Relaxed point defects in Ti3Se (Cmcm)

Each is one defect in a periodic cell, named by the atoms that it adds and removes. Nearby atoms may have rearranged, and its site needn't be the most stable one. Unless it was free, the lattice is the bulk crystal's, which may come from another functional.

One interstitial Br atom (BrSe16Ti48), relaxed in r2SCAN with the lattice free:
65
Lattice="-6.8736 -0.0333 -8.0207 6.8736 9.6593 0.0399 13.7472 19.2519 -15.9615" pbc="T T T"
Ti 12.014 24.566 -21.964
Se 13.709 26.576 -21.982
Ti 15.391 27.404 -20.38
Ti 10.312 22.83 -20.267
Br 10.312 19.244 -19.968
Ti 13.722 25.365 -19.61
Ti 8.517 20.744 -19.516
Se 5.164 16.702 -17.975
Ti 6.859 18.78 -18
Se 15.471 26.346 -17.952
Se 10.312 21.646 -17.871
Ti 12.041 23.611 -17.909
Ti 10.312 18.779 -17.575
Ti 6.897 15.735 -16.328
Ti 8.56 20.596 -16.28
Ti 12.064 20.596 -16.28
Ti 17.186 25.399 -16.255
Ti 3.438 13.124 -15.607
Ti 8.581 17.944 -15.615
Ti 12.043 17.944 -15.615
Ti 13.771 22.786 -15.587
Se 5.164 12.16 -13.98
Ti 5.168 14.91 -14.005
Ti 8.61 14.94 -13.983
Se 6.915 16.95 -14.002
Ti 10.312 19.767 -14.005
Se 10.312 17.014 -13.949
Ti 13.733 19.741 -13.914
Se 15.471 21.835 -13.923
Ti 3.438 13.092 -12.318
Ti 6.848 13.157 -12.305
Ti 8.588 17.962 -12.297
Ti 12.036 17.962 -12.297
Ti 1.714 10.934 -11.637
Ti 5.162 10.934 -11.637
Ti 6.902 15.739 -11.629
Ti 10.312 15.803 -11.616
Se -1.72 7.06 -10.011
Ti 0.018 9.154 -10.02
Se 3.438 11.882 -9.985
Ti 5.14 13.955 -9.951
Se 8.586 16.735 -9.954
Ti 3.438 9.129 -9.929
Se 6.835 11.945 -9.932
Ti 8.583 13.985 -9.929
Ti -0.02 6.109 -8.347
Ti 1.708 10.951 -8.319
Ti 5.169 10.951 -8.319
Ti 10.312 15.772 -8.327
Ti -3.435 3.496 -7.679
Ti 1.686 8.299 -7.654
Ti 5.191 8.299 -7.654
Ti 6.853 13.161 -7.607
Ti 3.438 10.116 -6.359
Se 3.438 7.249 -6.064
Se -1.72 2.55 -5.982
Ti 1.709 5.284 -6.025
Se 8.586 12.194 -5.96
Ti 6.891 10.115 -5.934
Ti 5.233 8.152 -4.418
Ti 0.028 3.531 -4.324
Ti 3.438 6.065 -3.667
Ti -1.641 1.492 -3.554
Se 0.042 2.319 -1.952
Ti 1.737 4.329 -1.97
